Relaxed structures: Pm-3m ScAl3(110) on P63/mmc Hf3Al3C5(0001)

4 cells of ScAl3(110) on 10 of Hf3Al3C5(0001), with [1-10] along [1-100]; the film is strained by +1.5% and −0.6% in the plane and +0.0% along its normal. The learned potential PET-MAD placed the film on the substrate, for up to three pairs of terminations. DFT then relaxed up to 6 Å on each side of the interface, with the rest of the substrate held and the rest of the film rigid, and the same atoms of each slab alone.

The interface (78 Al, 50 C, 30 Hf and 16 Sc atoms), relaxed in r2SCAN+rVV10:
174
Lattice="0 5.737 0 -16.5613 0 0 0 0 38.4" pbc="T T F"
Al -14.908 2.866 7.135
Al -11.596 2.866 7.135
Al -8.283 2.866 7.135
Al -4.971 2.866 7.135
Al -1.659 2.866 7.135
Al -13.252 5.735 7.135
Al -9.94 5.735 7.135
Al -6.627 5.735 7.135
Al -3.315 5.735 7.135
Al -0.003 5.735 7.135
C -14.908 0.953 7.356
C -11.595 0.953 7.356
C -8.283 0.953 7.356
C -4.971 0.953 7.356
C -1.659 0.953 7.356
C -13.252 3.822 7.356
C -9.939 3.822 7.356
C -6.627 3.822 7.356
C -3.315 3.822 7.356
C -0.003 3.822 7.356
Al -14.904 0.957 9.315
Al -11.591 0.957 9.315
Al -8.279 0.957 9.315
Al -4.967 0.957 9.315
Al -1.655 0.957 9.315
Al -13.248 3.826 9.315
Al -9.935 3.826 9.315
Al -6.623 3.826 9.315
Al -3.311 3.826 9.315
Al 0.002 3.826 9.315
C -13.249 0.001 10.225
C -9.936 0.001 10.225
C -6.624 0.001 10.225
C -3.312 0.001 10.225
C 0 0.001 10.225
C -14.905 2.869 10.225
C -11.593 2.869 10.225
C -8.28 2.869 10.225
C -4.968 2.869 10.225
C -1.656 2.869 10.225
Hf -13.25 1.911 11.607
Hf -9.937 1.911 11.607
Hf -6.625 1.911 11.607
Hf -3.313 1.911 11.607
Hf -0.001 1.911 11.607
Hf -14.906 4.78 11.607
Hf -11.593 4.78 11.607
Hf -8.281 4.78 11.607
Hf -4.969 4.78 11.607
Hf -1.657 4.78 11.607
C -14.905 0.956 12.904
C -11.593 0.956 12.904
C -8.281 0.956 12.904
C -4.968 0.956 12.904
C -1.656 0.956 12.904
C -13.249 3.825 12.904
C -9.937 3.825 12.904
C -6.625 3.825 12.904
C -3.312 3.825 12.904
C 0 3.825 12.904
Hf -14.905 2.87 14.24
Hf -11.598 2.864 14.232
Hf -8.284 2.858 14.217
Hf -4.965 2.858 14.216
Hf -1.651 2.864 14.231
Hf -9.94 5.736 14.239
Hf -6.625 5.732 14.225
Hf -3.309 5.736 14.238
Hf -16.559 0.005 14.252
Hf -13.251 0.005 14.252
C -16.559 1.914 15.632
C -13.251 1.915 15.633
C -9.944 1.901 15.601
C -6.625 1.887 15.572
C -3.305 1.9 15.599
C -14.905 4.804 15.634
C -11.593 4.793 15.618
C -8.284 4.772 15.578
C -4.965 4.771 15.576
C -1.657 4.792 15.617
Hf -4.981 0.947 16.85
Hf -9.931 3.804 16.822
Hf -6.625 3.787 16.791
Hf -3.319 3.803 16.821
Hf -8.268 0.948 16.851
Hf -14.906 0.987 16.887
Hf -11.578 0.972 16.881
Hf -1.671 0.971 16.881
Hf -13.244 3.834 16.862
Hf -0.006 3.833 16.861
C -8.246 2.817 18.211
C -5.002 2.816 18.208
C -14.906 2.901 18.289
C -11.557 2.871 18.265
C -1.694 2.868 18.265
C -6.624 5.711 18.332
C -9.879 0 18.468
C -3.37 5.736 18.463
C -13.216 0.015 18.581
C -0.035 0.015 18.578
Al -8.216 4.644 19.036
Al -5.031 4.643 19.03
Al -13.25 2.011 19.094
Al -9.931 1.968 19.123
Al -3.32 1.965 19.125
Al 0 2.01 19.095
Al -6.624 1.881 19.165
Al -11.507 4.686 19.202
Al -1.743 4.684 19.197
Al -14.908 4.717 19.273
Sc -12.952 0.263 21.279
Sc -8.901 0.334 21.256
Sc -4.387 0.338 21.257
Sc -0.322 0.265 21.279
Al -8.772 3.213 21.256
Al -4.511 3.215 21.253
Al -12.871 3.135 21.38
Al -0.409 3.138 21.377
Al -6.642 1.8 22.444
Al -6.642 4.696 22.607
Al -10.848 1.731 22.708
Al -2.433 1.734 22.702
Al -14.92 4.545 22.678
Al -10.834 4.595 22.682
Al -2.447 4.599 22.681
Al -14.92 1.696 22.75
Al -8.716 0.318 24.124
Al -4.566 0.319 24.124
Sc -8.699 3.19 24.118
Sc -4.582 3.19 24.116
Al -12.858 0.293 24.161
Al -0.423 0.294 24.16
Sc -12.86 3.171 24.194
Sc -0.421 3.171 24.192
Al -6.641 1.737 25.54
Al -6.641 4.634 25.54
Al -14.922 1.722 25.587
Al -10.777 1.73 25.568
Al -2.504 1.73 25.567
Al -14.921 4.609 25.593
Al -10.775 4.625 25.569
Al -2.506 4.625 25.568
Sc -12.851 0.309 27.043
Sc -8.711 0.309 27.043
Sc -4.571 0.309 27.043
Sc -0.43 0.309 27.043
Al -12.851 3.176 27.024
Al -8.71 3.176 27.024
Al -4.57 3.176 27.024
Al -0.43 3.176 27.024
Al -14.92 1.732 28.485
Al -10.78 1.732 28.485
Al -6.64 1.732 28.485
Al -2.499 1.732 28.485
Al -14.919 4.622 28.484
Al -10.779 4.622 28.484
Al -6.639 4.622 28.484
Al -2.498 4.622 28.484
Sc -12.853 3.176 29.869
Sc -8.712 3.176 29.869
Sc -4.572 3.176 29.869
Sc -0.432 3.176 29.869
Al -12.85 0.308 30.12
Al -8.709 0.308 30.12
Al -4.569 0.308 30.12
Al -0.428 0.308 30.12
Al -14.922 1.685 31.285
Al -10.782 1.685 31.285
Al -6.641 1.685 31.285
Al -2.501 1.685 31.285
Al -14.923 4.661 31.289
Al -10.782 4.661 31.289
Al -6.642 4.661 31.289
Al -2.502 4.661 31.289

The strained slab of Pm-3m ScAl3(110) alone (48 Al and 16 Sc atoms), relaxed in r2SCAN+rVV10:
64
Lattice="0 5.737 0 -16.5613 0 0 0 0 23.04" pbc="T T F"
Sc -12.852 0.299 6.503
Sc -8.712 0.299 6.503
Sc -4.571 0.299 6.503
Sc -0.431 0.299 6.503
Al -12.852 3.168 6.516
Al -8.712 3.168 6.516
Al -4.571 3.168 6.516
Al -0.431 3.168 6.516
Al -14.922 1.739 7.894
Al -10.782 1.739 7.894
Al -6.641 1.739 7.894
Al -2.501 1.739 7.894
Al -14.922 4.597 7.894
Al -10.782 4.597 7.894
Al -6.641 4.597 7.894
Al -2.501 4.597 7.894
Al -12.852 0.299 9.384
Al -8.712 0.299 9.384
Al -4.571 0.299 9.384
Al -0.431 0.299 9.384
Sc -12.852 3.167 9.433
Sc -8.711 3.167 9.433
Sc -4.571 3.167 9.433
Sc -0.431 3.167 9.433
Al -14.922 1.716 10.804
Al -10.781 1.716 10.804
Al -6.641 1.716 10.804
Al -2.501 1.716 10.804
Al -14.922 4.617 10.804
Al -10.781 4.617 10.804
Al -6.641 4.617 10.804
Al -2.501 4.617 10.804
Sc -12.851 0.298 12.292
Sc -8.711 0.298 12.292
Sc -4.571 0.298 12.292
Sc -0.431 0.298 12.292
Al -12.851 3.165 12.272
Al -8.711 3.165 12.272
Al -4.57 3.165 12.272
Al -0.43 3.165 12.272
Al -14.921 1.721 13.733
Al -10.78 1.721 13.733
Al -6.64 1.721 13.733
Al -2.5 1.721 13.733
Al -14.92 4.611 13.733
Al -10.779 4.611 13.733
Al -6.639 4.611 13.733
Al -2.499 4.611 13.733
Sc -12.853 3.166 15.118
Sc -8.713 3.166 15.118
Sc -4.572 3.166 15.118
Sc -0.432 3.166 15.118
Al -12.85 0.297 15.369
Al -8.71 0.297 15.369
Al -4.569 0.297 15.369
Al -0.429 0.297 15.369
Al -14.922 1.674 16.534
Al -10.782 1.674 16.534
Al -6.642 1.674 16.534
Al -2.501 1.674 16.534
Al -14.923 4.651 16.538
Al -10.783 4.651 16.538
Al -6.643 4.651 16.538
Al -2.502 4.651 16.538

The interface (78 Al, 50 C, 30 Hf and 16 Sc atoms), relaxed in r2SCAN+rVV10:
174
Lattice="0 5.737 0 -16.5613 0 0 0 0 38.4" pbc="T T F"
Al -14.908 2.866 7.178
Al -11.596 2.866 7.178
Al -8.283 2.866 7.178
Al -4.971 2.866 7.178
Al -1.659 2.866 7.178
Al -13.252 5.735 7.178
Al -9.94 5.735 7.178
Al -6.627 5.735 7.178
Al -3.315 5.735 7.178
Al -0.003 5.735 7.178
C -14.908 0.953 7.399
C -11.595 0.953 7.399
C -8.283 0.953 7.399
C -4.971 0.953 7.399
C -1.659 0.953 7.399
C -13.252 3.822 7.399
C -9.939 3.822 7.399
C -6.627 3.822 7.399
C -3.315 3.822 7.399
C -0.003 3.822 7.399
Al -14.904 0.957 9.358
Al -11.591 0.957 9.358
Al -8.279 0.957 9.358
Al -4.967 0.957 9.358
Al -1.655 0.957 9.358
Al -13.248 3.826 9.358
Al -9.935 3.826 9.358
Al -6.623 3.826 9.358
Al -3.311 3.826 9.358
Al 0.002 3.826 9.358
C -13.249 0.001 10.268
C -9.936 0.001 10.268
C -6.624 0.001 10.268
C -3.312 0.001 10.268
C 0 0.001 10.268
C -14.905 2.869 10.268
C -11.593 2.869 10.268
C -8.28 2.869 10.268
C -4.968 2.869 10.268
C -1.656 2.869 10.268
Hf -13.25 1.911 11.65
Hf -9.937 1.911 11.65
Hf -6.625 1.911 11.65
Hf -3.313 1.911 11.65
Hf -0.001 1.911 11.65
Hf -14.906 4.78 11.65
Hf -11.593 4.78 11.65
Hf -8.281 4.78 11.65
Hf -4.969 4.78 11.65
Hf -1.657 4.78 11.65
C -14.905 0.956 12.947
C -11.593 0.956 12.947
C -8.281 0.956 12.947
C -4.968 0.956 12.947
C -1.656 0.956 12.947
C -13.249 3.825 12.947
C -9.937 3.825 12.947
C -6.625 3.825 12.947
C -3.312 3.825 12.947
C 0 3.825 12.947
Hf -6.627 0.002 14.272
Hf -3.31 0.001 14.271
Hf -14.905 2.864 14.292
Hf -11.595 2.866 14.286
Hf -8.284 2.869 14.268
Hf -4.968 2.869 14.264
Hf -1.654 2.868 14.275
Hf -13.25 5.732 14.28
Hf -9.94 5.736 14.274
Hf 0.002 5.734 14.278
C -9.935 1.911 15.645
C -6.622 1.919 15.635
C -3.318 1.914 15.635
C -8.283 4.784 15.636
C -4.97 4.792 15.631
C -1.652 4.778 15.643
C -13.25 1.92 15.668
C -0.001 1.915 15.654
C -14.903 4.778 15.671
C -11.6 4.777 15.662
Hf -14.91 0.962 16.917
Hf -11.589 0.962 16.908
Hf -8.286 0.965 16.88
Hf -4.964 0.967 16.869
Hf -1.659 0.963 16.893
Hf -13.246 3.826 16.912
Hf -9.92 3.827 16.893
Hf -6.621 3.831 16.859
Hf -3.323 3.833 16.872
Hf -0.019 3.823 16.905
C -8.267 2.87 18.33
C -4.971 2.899 18.312
C -13.242 5.732 18.331
C -9.899 5.722 18.349
C -0.035 5.724 18.341
C -3.34 0.001 18.392
C -1.687 2.853 18.381
C -6.618 0.014 18.469
C -11.56 2.839 18.513
C -14.924 2.836 18.561
Al -3.392 1.925 19.124
Al -6.59 1.977 19.084
Al -14.907 4.819 19.086
Al -11.596 4.806 19.094
Al -1.656 4.758 19.135
Al -9.812 1.85 19.218
Al -8.292 4.732 19.173
Al -4.962 4.749 19.217
Al -13.215 1.811 19.334
Al -0.121 1.827 19.284
Al -6.877 0.202 21.129
Al -15.06 3.064 21.075
Al -11.198 3.092 21.121
Al -11.104 0.222 21.337
Al -2.655 0.235 21.251
Al -6.921 3.219 21.349
Al -2.599 3.205 21.288
Al -15.111 0.218 21.362
Al -4.773 4.575 22.349
Al -9.015 4.555 22.415
Al -0.581 4.56 22.525
Sc -9.025 1.687 22.573
Sc -4.764 1.703 22.554
Sc -0.581 1.698 22.628
Al -13.112 4.556 22.594
Sc -13.111 1.693 22.667
Al -6.88 0.211 23.938
Al -2.711 0.24 24.008
Al -11.025 3.139 24.024
Al -6.88 3.087 24.025
Al -2.715 3.119 24.027
Al -15.144 0.26 24.104
Al -11.029 0.258 24.074
Al -15.145 3.142 24.053
Al -4.8 1.682 25.437
Sc -8.936 4.547 25.45
Sc -4.804 4.555 25.425
Al -13.079 1.682 25.5
Al -8.943 1.677 25.45
Al -0.662 1.68 25.479
Sc -13.08 4.544 25.51
Sc -0.663 4.547 25.486
Al -15.152 0.241 26.941
Al -11.012 0.241 26.941
Al -6.871 0.241 26.941
Al -2.731 0.241 26.941
Al -15.151 3.122 26.944
Al -11.011 3.122 26.944
Al -6.87 3.122 26.944
Al -2.73 3.122 26.944
Sc -13.083 1.681 28.319
Sc -8.943 1.681 28.319
Sc -4.802 1.681 28.319
Sc -0.662 1.681 28.319
Al -13.082 4.55 28.384
Al -8.942 4.55 28.384
Al -4.802 4.55 28.384
Al -0.661 4.55 28.384
Al -15.152 0.262 29.876
Al -11.012 0.262 29.876
Al -6.872 0.262 29.876
Al -2.731 0.262 29.876
Al -15.152 3.106 29.878
Al -11.011 3.106 29.878
Al -6.871 3.106 29.878
Al -2.731 3.106 29.878
Al -13.082 1.685 31.236
Al -8.942 1.685 31.236
Al -4.801 1.685 31.236
Al -0.661 1.685 31.236
Sc -13.084 4.554 31.269
Sc -8.944 4.554 31.269
Sc -4.804 4.554 31.269
Sc -0.663 4.554 31.269

The strained slab of Pm-3m ScAl3(110) alone (48 Al and 16 Sc atoms), relaxed in r2SCAN+rVV10:
64
Lattice="0 5.737 0 -16.5613 0 0 0 0 24" pbc="T T F"
Al -15.155 0.246 6.991
Al -11.014 0.246 6.991
Al -6.874 0.246 6.991
Al -2.734 0.246 6.991
Al -15.155 3.197 6.99
Al -11.014 3.197 6.99
Al -6.874 3.197 6.99
Al -2.734 3.197 6.99
Al -13.085 4.591 8.134
Al -8.944 4.591 8.134
Al -4.804 4.591 8.134
Al -0.664 4.59 8.134
Sc -13.085 1.722 8.39
Sc -8.944 1.722 8.39
Sc -4.804 1.722 8.39
Sc -0.664 1.722 8.39
Al -15.155 0.269 9.78
Al -11.014 0.269 9.78
Al -6.874 0.269 9.78
Al -2.734 0.269 9.78
Al -15.155 3.176 9.78
Al -11.014 3.176 9.78
Al -6.874 3.176 9.78
Al -2.734 3.175 9.78
Al -13.084 1.723 11.219
Al -8.944 1.723 11.219
Al -4.803 1.723 11.219
Al -0.663 1.723 11.219
Sc -13.084 4.591 11.223
Sc -8.944 4.591 11.223
Sc -4.804 4.591 11.223
Sc -0.663 4.591 11.223
Al -15.155 0.282 12.693
Al -11.014 0.282 12.693
Al -6.874 0.282 12.693
Al -2.733 0.282 12.693
Al -15.154 3.163 12.695
Al -11.013 3.163 12.695
Al -6.873 3.163 12.695
Al -2.733 3.163 12.695
Sc -13.085 1.723 14.07
Sc -8.945 1.723 14.07
Sc -4.805 1.723 14.07
Sc -0.664 1.723 14.07
Al -13.085 4.591 14.136
Al -8.945 4.591 14.136
Al -4.804 4.591 14.136
Al -0.664 4.591 14.136
Al -15.155 0.303 15.627
Al -11.014 0.303 15.627
Al -6.874 0.303 15.627
Al -2.734 0.303 15.627
Al -15.154 3.147 15.629
Al -11.014 3.147 15.629
Al -6.873 3.147 15.629
Al -2.733 3.147 15.629
Al -13.085 1.727 16.987
Al -8.944 1.727 16.987
Al -4.804 1.727 16.987
Al -0.663 1.727 16.987
Sc -13.087 4.596 17.02
Sc -8.947 4.596 17.02
Sc -4.806 4.596 17.02
Sc -0.666 4.596 17.02

The interface (78 Al, 50 C, 30 Hf and 16 Sc atoms), relaxed in r2SCAN+rVV10:
174
Lattice="0 5.737 0 -16.5613 0 0 0 0 38.4" pbc="T T F"
Al -16.557 1.913 7.394
Al -13.245 1.913 7.394
Al -9.932 1.913 7.394
Al -6.62 1.913 7.394
Al -3.308 1.913 7.394
Al -14.901 4.782 7.394
Al -11.588 4.782 7.394
Al -8.276 4.782 7.394
Al -4.964 4.782 7.394
Al -1.652 4.782 7.394
C -14.9 2.868 7.931
C -11.588 2.868 7.931
C -8.275 2.868 7.931
C -4.963 2.868 7.931
C -1.651 2.868 7.931
C -16.556 5.736 7.931
C -13.244 5.736 7.931
C -9.932 5.736 7.931
C -6.619 5.736 7.931
C -3.307 5.736 7.931
Hf -14.906 0.956 9.605
Hf -11.594 0.956 9.605
Hf -8.281 0.956 9.605
Hf -4.969 0.956 9.605
Hf -1.657 0.956 9.605
Hf -13.25 3.824 9.605
Hf -9.938 3.824 9.605
Hf -6.625 3.824 9.605
Hf -3.313 3.824 9.605
Hf -0.001 3.824 9.605
C -13.25 1.911 10.802
C -9.938 1.911 10.802
C -6.626 1.911 10.802
C -3.313 1.911 10.802
C -0.001 1.911 10.802
C -14.906 4.779 10.802
C -11.594 4.779 10.802
C -8.282 4.779 10.802
C -4.97 4.779 10.802
C -1.657 4.779 10.802
Hf -13.249 0 12.168
Hf -9.937 0 12.168
Hf -6.625 0 12.168
Hf -3.312 0 12.168
Hf 0 0 12.168
Hf -14.905 2.869 12.168
Hf -11.593 2.869 12.168
Hf -8.281 2.869 12.168
Hf -4.968 2.869 12.168
Hf -1.656 2.869 12.168
C -14.905 0.956 13.525
C -11.593 0.956 13.525
C -8.281 0.956 13.525
C -4.968 0.956 13.525
C -1.656 0.956 13.525
C -13.249 3.825 13.525
C -9.937 3.825 13.525
C -6.625 3.825 13.525
C -3.312 3.825 13.525
C 0 3.825 13.525
Hf -13.25 1.924 14.713
Hf -9.935 1.914 14.735
Hf -0.004 1.916 14.732
Hf -8.27 4.782 14.735
Hf -4.967 4.796 14.713
Hf -1.667 4.781 14.737
Hf -6.619 1.91 14.754
Hf -3.316 1.91 14.753
Hf -14.907 4.77 14.763
Hf -11.592 4.771 14.76
C -6.619 0.017 16.163
C -3.315 0.013 16.169
C -14.909 2.88 16.217
C -11.591 2.882 16.214
C -8.256 2.881 16.307
C -1.68 2.88 16.276
C -4.966 2.848 16.384
C -13.252 5.695 16.412
C -9.941 5.728 16.386
C 0.001 5.721 16.398
Al -4.967 0.81 17.019
Al -8.211 0.949 16.999
Al -14.896 1.047 16.996
Al -11.605 1.045 16.994
Al -1.728 0.966 16.999
Al -13.248 3.69 17.038
Al -0.01 3.737 17.013
Al -9.94 3.757 17.008
Al -6.627 3.94 16.985
Al -3.297 3.93 16.991
Al -4.973 2.821 18.598
Al -16.51 5.716 18.707
Al -13.256 5.66 18.685
Al -9.998 5.73 18.74
Al -8.131 2.89 18.937
C -14.868 0.947 19.032
C -4.965 0.939 19.024
C -11.648 0.952 19.018
C -8.342 0.98 18.985
C -1.587 0.979 18.98
Al -1.82 2.884 19.024
C -6.515 3.89 19.011
C -3.43 3.889 19.018
C -13.245 3.745 19.112
C -9.85 3.817 19.061
C -0.087 3.806 19.068
Al -14.99 2.841 19.327
Al -11.495 2.841 19.325
Al -6.715 0.033 19.387
Al -3.211 0.035 19.37
Al -4.94 4.216 20.783
Sc -13.227 1.331 20.992
Al -9.383 4.172 21.043
Sc -9.145 1.294 21.081
Sc -0.675 1.294 21.057
Al -13.224 4.184 21.123
Al -0.498 4.166 21.058
Sc -4.943 1.348 21.175
Al -7.068 2.731 22.441
Al -2.781 2.735 22.411
Al -7.028 5.613 22.375
Al -2.832 5.623 22.364
Al -15.221 2.728 22.493
Al -11.209 2.722 22.481
Al -15.23 5.651 22.542
Al -11.196 5.653 22.525
Sc -4.926 4.164 23.772
Al -13.21 1.308 23.938
Al -9.062 1.304 23.932
Al -4.931 1.292 23.945
Al -0.799 1.309 23.924
Sc -9.082 4.178 23.877
Sc -0.782 4.183 23.886
Sc -13.211 4.179 23.959
Al -15.284 2.729 25.339
Al -11.138 2.728 25.336
Al -6.996 2.736 25.307
Al -2.862 2.735 25.302
Al -15.288 5.62 25.345
Al -11.133 5.62 25.34
Al -6.989 5.621 25.305
Al -2.871 5.622 25.304
Sc -13.211 1.309 26.799
Sc -9.07 1.309 26.799
Sc -4.93 1.309 26.799
Sc -0.79 1.309 26.799
Al -13.21 4.176 26.779
Al -9.07 4.176 26.779
Al -4.929 4.176 26.779
Al -0.789 4.176 26.779
Al -15.28 2.732 28.24
Al -11.139 2.732 28.24
Al -6.999 2.732 28.24
Al -2.859 2.732 28.24
Al -15.279 5.622 28.24
Al -11.138 5.622 28.24
Al -6.998 5.622 28.24
Al -2.858 5.622 28.24
Sc -13.212 4.176 29.624
Sc -9.072 4.176 29.624
Sc -4.931 4.176 29.624
Sc -0.791 4.176 29.624
Al -13.209 1.308 29.876
Al -9.069 1.308 29.876
Al -4.928 1.308 29.876
Al -0.788 1.308 29.876
Al -15.281 2.685 31.041
Al -11.141 2.685 31.041
Al -7.001 2.685 31.041
Al -2.86 2.685 31.041
Al -15.282 5.661 31.045
Al -11.142 5.661 31.045
Al -7.002 5.661 31.045
Al -2.861 5.661 31.045
